Relaxed structures: Pm-3m YPd3(100) on Pm-3m BaZrO3(100)

1 cell of YPd3(100) on 1 of BaZrO3(100), with [001] along [010]; the film is strained by +2.7% and +2.7% in the plane and −2.9% along its normal. The learned potential PET-MAD placed the film on the substrate, for up to three pairs of terminations. DFT then relaxed up to 6 Å on each side of the interface, with the rest of the substrate held and the rest of the film rigid, and the same atoms of each slab alone.

The interface (5 Ba, 15 O, 9 Pd, 3 Y and 5 Zr atoms), relaxed in r2SCAN+rVV10:
37
Lattice="4.1947 0 0 0 4.1947 0 0 0 44.8" pbc="T T F"
O 2.089 2.092 6.977
Ba 0.007 0.002 7.127
Zr 2.098 2.097 9.018
O 4.193 2.091 9.044
O 2.095 4.192 9.044
O 2.097 2.096 11.169
Ba 0 4.194 11.191
O 2.097 0 13.258
O 0 2.097 13.258
Zr 2.097 2.097 13.258
Ba 0 0 15.356
O 2.097 2.097 15.356
O 2.097 0 17.453
O 0 2.097 17.453
Zr 2.097 2.097 17.453
Ba 0 0 19.55
O 2.097 2.097 19.55
O 2.108 0.002 21.645
O 0.004 2.104 21.644
Zr 2.1 2.099 21.649
Ba 0.002 0.001 23.724
O 2.095 2.095 23.744
O 2.272 0.02 25.833
O 0.034 2.198 25.822
Zr 2.106 2.102 25.862
Y 4.066 4.121 27.784
Pd 2.009 2.047 28.465
Pd 4.105 2.046 30.044
Pd 2.007 4.144 30.045
Pd 2.005 2.044 32.043
Y 4.103 4.143 32.018
Pd 4.103 2.046 33.968
Pd 2.005 4.142 33.968
Pd 2.005 2.046 35.935
Y 4.104 4.144 35.982
Pd 4.101 2.046 37.845
Pd 2.005 4.143 37.845

The strained slab of Pm-3m YPd3(100) alone (9 Pd and 3 Y atoms), relaxed in r2SCAN+rVV10:
12
Lattice="4.1947 0 0 0 4.1947 0 0 0 23.04" pbc="T T F"
Y 4.143 4.164 6.689
Pd 2.046 2.065 6.854
Pd 4.143 2.065 8.628
Pd 2.046 4.162 8.628
Pd 2.046 2.065 10.619
Y 4.143 4.162 10.625
Pd 4.144 2.066 12.561
Pd 2.046 4.161 12.561
Pd 2.046 2.066 14.528
Y 4.145 4.163 14.575
Pd 4.142 2.066 16.438
Pd 2.045 4.163 16.438

The interface (5 Ba, 15 O, 9 Pd, 3 Y and 5 Zr atoms), relaxed in r2SCAN+rVV10:
37
Lattice="4.1947 0 0 0 4.1947 0 0 0 44.8" pbc="T T F"
O 0.002 2.095 6.893
Zr 2.095 2.093 6.92
O 2.101 4.192 6.894
Ba 4.193 4.192 8.828
O 2.1 2.096 8.903
O 0.001 2.095 11.014
Zr 2.095 2.096 11.023
O 2.1 4.194 11.015
Ba 0 0 13.098
O 2.097 2.097 13.098
O 2.097 0 15.195
O 0 2.097 15.195
Zr 2.097 2.097 15.195
Ba 0 0 17.293
O 2.097 2.097 17.293
O 2.097 0 19.39
O 0 2.097 19.39
Zr 2.097 2.097 19.39
Ba 4.194 0.001 21.467
O 2.098 2.096 21.487
O 0.001 2.096 23.558
Zr 2.097 2.097 23.597
O 2.098 4.194 23.558
Ba 0 4.194 25.501
O 2.098 2.096 25.718
Y 2.098 2.095 28.001
Pd 0.001 4.192 28.408
Pd 0.001 2.094 30.09
Pd 2.098 4.191 30.09
Y 2.098 2.094 32.074
Pd 0.001 4.191 32.081
Pd 0.001 2.093 34.014
Pd 2.098 4.192 34.014
Y 2.1 2.095 36.028
Pd 0.001 4.192 35.981
Pd 0 2.094 37.891
Pd 2.097 4.192 37.891

The interface (5 Ba, 15 O, 9 Pd, 3 Y and 5 Zr atoms), relaxed in r2SCAN+rVV10:
37
Lattice="4.1947 0 0 0 4.1947 0 0 0 44.8" pbc="T T F"
O 2.089 2.092 6.99
Ba 0.007 0.002 7.14
Zr 2.098 2.097 9.031
O 4.193 2.091 9.057
O 2.095 4.192 9.057
O 2.097 2.096 11.182
Ba 0 4.194 11.205
O 2.097 0 13.271
O 0 2.097 13.271
Zr 2.097 2.097 13.271
Ba 0 0 15.369
O 2.097 2.097 15.369
O 2.097 0 17.466
O 0 2.097 17.466
Zr 2.097 2.097 17.466
Ba 0 0 19.564
O 2.097 2.097 19.564
O 2.097 0 21.65
O 0 2.097 21.65
Zr 2.097 2.098 21.651
Ba 4.194 0.001 23.772
O 2.097 2.097 23.757
O 2.097 0 25.708
O 4.194 2.098 25.708
Zr 2.096 2.098 25.802
Pd 2.094 0.001 27.955
Pd 4.191 2.098 27.955
Y 4.191 0.001 29.849
Pd 2.094 2.098 29.898
Pd 2.093 0.001 31.841
Pd 4.191 2.098 31.841
Y 4.189 0 33.782
Pd 2.095 2.099 33.791
Pd 2.096 0 35.797
Pd 4.193 2.097 35.797
Pd 2.092 2.098 37.571
Y 4.192 0.005 37.803

The strained slab of Pm-3m YPd3(100) alone (9 Pd and 3 Y atoms), relaxed in r2SCAN+rVV10:
12
Lattice="4.1947 0 0 0 4.1947 0 0 0 23.04" pbc="T T F"
Pd 2.089 0.002 6.602
Pd 4.187 2.099 6.603
Y 4.188 0.001 8.465
Pd 2.091 2.099 8.512
Pd 2.091 0.001 10.479
Pd 4.19 2.099 10.479
Pd 2.095 2.098 12.427
Y 4.188 4.194 12.418
Pd 2.095 0 14.432
Pd 4.192 2.096 14.432
Pd 2.092 2.097 16.207
Y 4.191 0.004 16.438
